Relaxed structures: Pnma GdGaO3(100) on Fm-3m MgS(100)

2 cells of GdGaO3(100) on 6 of MgS(100), with [001] along [001]; the film is strained by +2.5% and −2.0% in the plane and −0.1% along its normal. The learned potential PET-MAD placed the film on the substrate, for up to three pairs of terminations. DFT then relaxed up to 6 Å on each side of the interface, with the rest of the substrate held and the rest of the film rigid, and the same atoms of each slab alone.

The interface (28 Ga, 28 Gd, 42 Mg, 84 O and 42 S atoms), relaxed in r2SCAN+rVV10:
224
Lattice="3.6629 3.6629 0 -10.9889 10.9889 0 0 0 50.4" pbc="T T F"
S -1.833 5.491 7.136
S 1.83 5.491 7.136
S -5.496 9.153 7.136
S -1.833 9.153 7.136
S -9.159 12.816 7.136
S -5.496 12.816 7.136
Mg -0.003 3.662 7.319
Mg 3.66 3.662 7.319
Mg -3.666 7.325 7.319
Mg -0.003 7.325 7.319
Mg -7.329 10.988 7.319
Mg -3.666 10.988 7.319
Mg 1.831 1.831 9.747
Mg -1.832 5.493 9.747
Mg 1.831 5.493 9.747
Mg -5.495 9.156 9.747
Mg -1.832 9.156 9.747
Mg -5.495 12.819 9.747
S -0.001 3.66 9.827
S -3.664 7.323 9.827
S -0.001 7.323 9.827
S -7.327 10.986 9.827
S -3.664 10.986 9.827
S -7.327 14.649 9.827
Mg 0 0 12.391
S -1.831 1.831 12.391
S 1.831 1.831 12.391
Mg -3.663 3.663 12.391
Mg 0 3.663 12.391
S -5.494 5.494 12.391
S -1.831 5.494 12.391
Mg -7.326 7.326 12.391
Mg -3.663 7.326 12.391
S -9.157 9.157 12.391
S -5.494 9.157 12.391
Mg -7.326 10.989 12.391
S 0 0 14.981
Mg -1.831 1.831 14.981
Mg 1.831 1.831 14.981
S -3.663 3.663 14.981
S 0 3.663 14.981
Mg -5.494 5.494 14.981
Mg -1.831 5.494 14.981
S -7.326 7.326 14.981
S -3.663 7.326 14.981
Mg -9.157 9.157 14.981
Mg -5.494 9.157 14.981
S -7.326 10.989 14.981
Mg 0 0 17.571
S -1.831 1.831 17.571
S 1.831 1.831 17.571
Mg -3.663 3.663 17.571
Mg 0 3.663 17.571
S -5.494 5.494 17.571
S -1.831 5.494 17.571
Mg -7.326 7.326 17.571
Mg -3.663 7.326 17.571
S -9.157 9.157 17.571
S -5.494 9.157 17.571
Mg -7.326 10.989 17.571
Mg 1.773 1.856 20.117
Mg -1.807 5.436 20.116
S -3.604 7.302 20.114
S -7.35 11.048 20.113
Mg -1.818 1.844 20.158
S 3.63 3.671 20.17
Mg -5.473 5.517 20.162
S 0.009 7.293 20.17
Mg -5.508 9.144 20.235
Mg -9.135 9.178 20.162
S -3.673 10.979 20.171
S 0.013 3.675 20.261
Mg -3.623 7.405 22.524
Mg -7.248 11.029 22.524
S -1.797 1.867 22.658
S -5.279 5.359 22.678
S -9.293 9.372 22.677
Mg 3.45 3.721 22.86
Mg 0.058 7.115 22.861
S -5.554 9.098 22.879
Mg 0.064 3.728 23.152
S -1.956 5.473 23.272
S -9.181 12.696 23.268
Mg -3.797 10.858 23.558
O 3.134 4.018 24.905
O 0.354 6.799 24.906
O -2.713 9.902 25.058
O -4.753 11.941 25.059
O 0.169 3.832 25.294
Gd -4.133 5.253 25.435
Gd -9.401 10.521 25.434
Ga 1.967 2.856 25.787
Ga -0.809 5.631 25.784
Gd -1.397 2.267 25.985
O -2.007 7.401 25.976
O -7.252 12.647 25.975
Ga -3.549 8.586 26.107
O -5.239 9.415 26.095
Ga -6.068 11.104 26.107
Gd -6.746 7.908 26.472
O 1.193 1.449 26.835
O -2.216 4.859 26.835
O -4.372 7.004 26.998
O -7.651 10.281 26.998
O 2.347 3.852 27.495
O 0.186 6.011 27.496
O -3.042 9.354 27.746
O -5.301 11.61 27.747
Gd -2.216 6.885 28.25
Gd -7.766 12.434 28.25
O -0.884 2.783 28.267
Ga 0.099 1.061 28.564
Ga -2.605 3.763 28.562
Ga -5.318 6.546 28.719
O -6.379 8.279 28.674
Ga -8.11 9.334 28.72
O -4.301 4.785 28.781
O -9.868 10.352 28.782
Gd 0.65 4.312 29.009
Gd -4.82 9.83 29.059
O 1.488 1.902 29.712
O -1.762 5.144 29.715
O -3.914 7.315 29.788
O -7.338 10.733 29.792
O 2.752 4.313 30.297
O 0.63 6.411 30.302
O -2.742 9.807 30.297
O -4.865 11.905 30.302
Gd -3.904 5.257 31.065
Gd -9.398 10.751 31.065
O 0.227 3.869 31.253
O -5.267 9.364 31.253
Ga 1.966 2.885 31.421
Ga -0.78 5.632 31.421
Ga -3.528 8.379 31.421
Ga -6.274 11.126 31.421
O -1.788 7.393 31.587
O -7.282 12.887 31.587
Gd -1.32 2.344 31.776
Gd -6.814 7.839 31.776
O 1.182 1.457 32.544
O -2.188 4.852 32.537
O -4.312 6.952 32.544
O -7.683 10.346 32.537
O 2.389 3.937 33.065
O 0.265 6.036 33.06
O -3.105 9.432 33.065
O -5.229 11.53 33.06
Gd -2.235 6.921 33.828
Gd -7.729 12.415 33.828
O -0.873 2.814 34.017
O -6.367 8.308 34.017
Ga 0.137 1.052 34.183
Ga -2.611 3.8 34.183
Ga -5.358 6.546 34.183
Ga -8.106 9.294 34.183
O -4.35 4.785 34.349
O -9.845 10.279 34.349
Gd 0.675 4.342 34.539
Gd -4.819 9.836 34.539
O 1.546 1.83 35.304
O -1.826 5.228 35.306
O -3.948 7.324 35.304
O -7.321 10.723 35.306
O 2.752 4.313 35.822
O 0.63 6.411 35.828
O -2.742 9.807 35.822
O -4.865 11.905 35.828
Gd -3.904 5.257 36.59
Gd -9.398 10.751 36.59
O 0.227 3.869 36.779
O -5.267 9.364 36.779
Ga 1.966 2.885 36.947
Ga -0.78 5.632 36.946
Ga -3.528 8.379 36.947
Ga -6.274 11.126 36.946
O -1.788 7.393 37.112
O -7.282 12.887 37.112
Gd -1.32 2.344 37.301
Gd -6.814 7.839 37.301
O 1.182 1.457 38.07
O -2.188 4.852 38.062
O -4.312 6.952 38.07
O -7.683 10.346 38.062
O 2.395 3.938 38.582
O 0.273 6.066 38.578
O -3.099 9.433 38.582
O -5.221 11.56 38.578
Gd -2.224 6.937 39.307
Gd -7.719 12.432 39.307
O -0.864 2.804 39.586
O -6.359 8.298 39.586
Ga 0.15 1.024 39.721
Ga -2.639 3.816 39.719
Ga -5.344 6.518 39.721
Ga -8.133 9.31 39.719
O -4.366 4.789 39.928
O -9.861 10.283 39.928
Gd 0.71 4.376 40.077
Gd -4.784 9.87 40.077
O 1.571 1.894 40.69
O -1.771 5.235 40.689
O -3.924 7.389 40.69
O -7.265 10.73 40.689
O 2.767 4.279 41.387
O 0.616 6.433 41.39
O -2.728 9.773 41.387
O -4.878 11.927 41.39
Gd -3.91 5.247 42.238
Gd -9.404 10.741 42.238
Ga 1.996 2.731 42.343
O 0.383 4.048 42.346
Ga -0.932 5.662 42.341
Ga -3.499 8.226 42.343
O -5.112 9.542 42.346
Ga -6.426 11.157 42.341
Gd -1.123 2.539 42.712
O -1.767 7.393 42.662
Gd -6.618 8.034 42.712
O -7.261 12.888 42.662
O 0.872 1.594 43.323
O -2.068 4.537 43.322
O -4.623 7.088 43.323
O -7.563 10.031 43.322

The strained slab of Pnma GdGaO3(100) alone (28 Ga, 28 Gd and 84 O atoms), relaxed in r2SCAN+rVV10:
140
Lattice="3.6629 3.6629 0 -10.9889 10.9889 0 0 0 32" pbc="T T F"
O 3.06 4.165 6.822
O 0.501 6.724 6.823
O -2.434 9.66 6.822
O -4.993 12.219 6.823
Gd -4.076 5.083 7.424
Gd -9.57 10.577 7.424
O 0.242 3.906 7.531
O -5.253 9.4 7.531
Ga 1.953 3.035 7.816
Ga -0.629 5.616 7.816
O -1.962 7.196 7.765
Ga -3.542 8.529 7.816
Ga -6.124 11.111 7.816
O -7.457 12.69 7.765
Gd -1.304 2.36 7.926
Gd -6.798 7.854 7.926
O 1.158 1.518 8.774
O -2.147 4.822 8.774
O -4.336 7.012 8.774
O -7.641 10.317 8.774
O 2.41 3.852 9.471
O 0.187 6.072 9.472
O -3.085 9.347 9.471
O -5.308 11.567 9.472
Gd -2.25 6.906 10.091
Gd -7.744 12.401 10.091
O -0.877 2.79 10.248
O -6.371 8.284 10.248
Ga 0.129 1.09 10.46
Ga -2.577 3.792 10.46
Ga -5.365 6.584 10.46
Ga -8.071 9.287 10.46
O -4.323 4.835 10.555
O -9.817 10.329 10.555
Gd 0.667 4.328 10.855
Gd -4.827 9.822 10.855
O 1.534 1.859 11.59
O -1.805 5.191 11.593
O -3.96 7.353 11.59
O -7.299 10.685 11.593
O 2.759 4.319 12.114
O 0.636 6.417 12.119
O -2.736 9.813 12.114
O -4.858 11.911 12.119
Gd -3.897 5.263 12.882
Gd -9.392 10.757 12.882
O 0.234 3.875 13.07
O -5.261 9.37 13.07
Ga 1.973 2.89 13.238
Ga -0.774 5.638 13.238
Ga -3.522 8.385 13.238
Ga -6.268 11.132 13.238
O -1.781 7.399 13.404
O -7.276 12.893 13.404
Gd -1.313 2.35 13.593
Gd -6.808 7.845 13.593
O 1.188 1.463 14.361
O -2.182 4.858 14.354
O -4.306 6.957 14.361
O -7.676 10.352 14.354
O 2.396 3.943 14.882
O 0.272 6.042 14.877
O -3.099 9.438 14.882
O -5.223 11.536 14.877
Gd -2.228 6.927 15.645
Gd -7.723 12.421 15.645
O -0.866 2.82 15.835
O -6.361 8.314 15.835
Ga 0.143 1.058 16
Ga -2.605 3.805 16
Ga -5.352 6.552 16
Ga -8.1 9.3 16
O -4.344 4.79 16.166
O -9.838 10.285 16.166
Gd 0.682 4.348 16.356
Gd -4.813 9.842 16.356
O 1.553 1.836 17.121
O -1.82 5.234 17.123
O -3.942 7.33 17.121
O -7.314 10.729 17.123
O 2.759 4.319 17.639
O 0.636 6.417 17.645
O -2.736 9.813 17.639
O -4.858 11.911 17.645
Gd -3.897 5.263 18.407
Gd -9.392 10.757 18.407
O 0.234 3.875 18.596
O -5.261 9.37 18.596
Ga 1.973 2.89 18.764
Ga -0.774 5.638 18.763
Ga -3.522 8.385 18.764
Ga -6.268 11.132 18.763
O -1.781 7.399 18.929
O -7.276 12.893 18.929
Gd -1.313 2.35 19.118
Gd -6.808 7.845 19.118
O 1.188 1.463 19.887
O -2.182 4.858 19.879
O -4.306 6.957 19.887
O -7.676 10.352 19.879
O 2.401 3.944 20.399
O 0.279 6.072 20.395
O -3.093 9.439 20.399
O -5.215 11.566 20.395
Gd -2.218 6.943 21.124
Gd -7.713 12.438 21.124
O -0.858 2.809 21.403
O -6.352 8.304 21.403
Ga 0.156 1.03 21.538
Ga -2.632 3.822 21.537
Ga -5.338 6.524 21.538
Ga -8.127 9.316 21.537
O -4.36 4.795 21.745
O -9.854 10.289 21.745
Gd 0.716 4.382 21.894
Gd -4.778 9.876 21.894
O 1.577 1.9 22.507
O -1.764 5.241 22.506
O -3.917 7.395 22.507
O -7.259 10.736 22.506
O 2.773 4.285 23.204
O 0.623 6.439 23.207
O -2.721 9.779 23.204
O -4.872 11.933 23.207
Gd -3.904 5.253 24.055
Gd -9.398 10.747 24.055
Ga 2.002 2.737 24.16
O 0.389 4.054 24.163
Ga -0.926 5.668 24.158
Ga -3.492 8.232 24.16
O -5.105 9.548 24.163
Ga -6.42 11.162 24.158
Gd -1.117 2.545 24.529
O -1.761 7.399 24.479
Gd -6.612 8.04 24.529
O -7.255 12.894 24.479
O 0.878 1.6 25.14
O -2.062 4.543 25.139
O -4.617 7.094 25.14
O -7.556 10.037 25.139
